Relaxed structures from a DFT study of HF adsorbed on a free monolayer of MoSe2

They can include metastable forms and reference structures, such as a clean host or a free molecule. Learned potentials proposed many of the starting structures, and made any amorphous part.

A slab (FHMo16Se32), relaxed in r2SCAN+rVV10 with the first atom held:
50
Lattice="13.2216 0 0 -6.6108 11.4502 0 0 0 20" pbc="T T F"
Se 1.653 0.954 5
Se 4.957 0.954 5.001
Se 8.262 0.954 5.002
Se 11.567 0.954 5.001
Se -0.001 3.816 5.001
Se 3.305 3.816 5.001
Se 6.61 3.816 5.002
Se 9.915 3.816 5.002
Se -1.653 6.679 5.001
Se 1.652 6.679 5.002
Se 4.957 6.677 5.001
Se 8.263 6.677 5.001
Se -3.305 9.542 5
Se -0.001 9.541 5.001
Se 3.303 9.542 5.001
Se 6.61 9.541 5.007
Mo 0 1.907 6.657
Mo 3.304 1.908 6.657
Mo 6.61 1.907 6.658
Mo 9.915 1.908 6.659
Mo -1.654 4.77 6.658
Mo 1.652 4.77 6.657
Mo 4.957 4.769 6.658
Mo 8.263 4.77 6.658
Mo -3.307 7.634 6.657
Mo -0.001 7.633 6.657
Mo 3.305 7.633 6.658
Mo 6.611 7.625 6.659
Mo -4.953 10.499 6.658
Mo -1.654 10.495 6.657
Mo 1.651 10.495 6.658
Mo 4.951 10.499 6.659
Se 1.654 0.956 8.316
Se 4.957 0.953 8.315
Se 8.262 0.954 8.315
Se 11.568 0.956 8.316
Se 0 3.816 8.314
Se 3.304 3.815 8.315
Se 6.61 3.815 8.315
Se 9.916 3.816 8.315
Se -1.654 6.679 8.314
Se 1.652 6.678 8.314
Se 4.956 6.675 8.315
Se 8.265 6.677 8.316
Se -3.303 9.541 8.316
Se -0.002 9.541 8.314
Se 3.301 9.541 8.315
Se 6.608 9.54 8.302
H 7.409 10.003 10.54
F -5.268 10.317 11.226

A slab (FHMo16Se32), relaxed in r2SCAN+rVV10 with the first atom held:
50
Lattice="13.2216 0 0 -6.6108 11.4502 0 0 0 20" pbc="T T F"
Se 1.653 0.954 5
Se 4.96 0.955 4.992
Se 8.264 0.954 4.993
Se 11.568 0.955 4.994
Se 0 3.818 4.993
Se 3.307 3.817 4.992
Se 6.612 3.817 4.993
Se 9.917 3.817 4.994
Se -1.652 6.679 4.994
Se 1.654 6.679 4.994
Se 4.959 6.679 4.993
Se 8.264 6.679 4.994
Se -3.305 9.541 4.993
Se 0.001 9.542 4.994
Se 3.307 9.542 4.994
Se 6.612 9.54 4.994
Mo 6.611 1.908 6.65
Mo 1.654 4.77 6.65
Mo 4.958 4.771 6.65
Mo 0.001 7.633 6.65
Mo 3.307 7.633 6.65
Mo -1.653 10.497 6.65
Mo 1.653 10.497 6.65
Mo -0.005 1.913 6.651
Mo 3.312 1.912 6.65
Mo 9.916 1.908 6.651
Mo -1.652 4.771 6.651
Mo 8.264 4.771 6.65
Mo -3.304 7.633 6.651
Mo 6.611 7.633 6.651
Mo -4.957 10.489 6.651
Mo 4.96 10.497 6.651
Se 1.652 0.953 8.294
Se 4.962 0.955 8.308
Se 8.263 0.954 8.307
Se 11.566 0.955 8.308
Se 0.001 3.82 8.308
Se 3.308 3.819 8.308
Se 6.611 3.816 8.307
Se 9.916 3.817 8.307
Se -1.652 6.679 8.307
Se 1.654 6.679 8.306
Se 4.958 6.678 8.307
Se 8.264 6.678 8.307
Se -3.302 9.54 8.308
Se 0.001 9.543 8.306
Se 3.306 9.542 8.306
Se 6.61 9.539 8.308
H 2.449 1.413 10.537
F 2.993 1.726 11.223
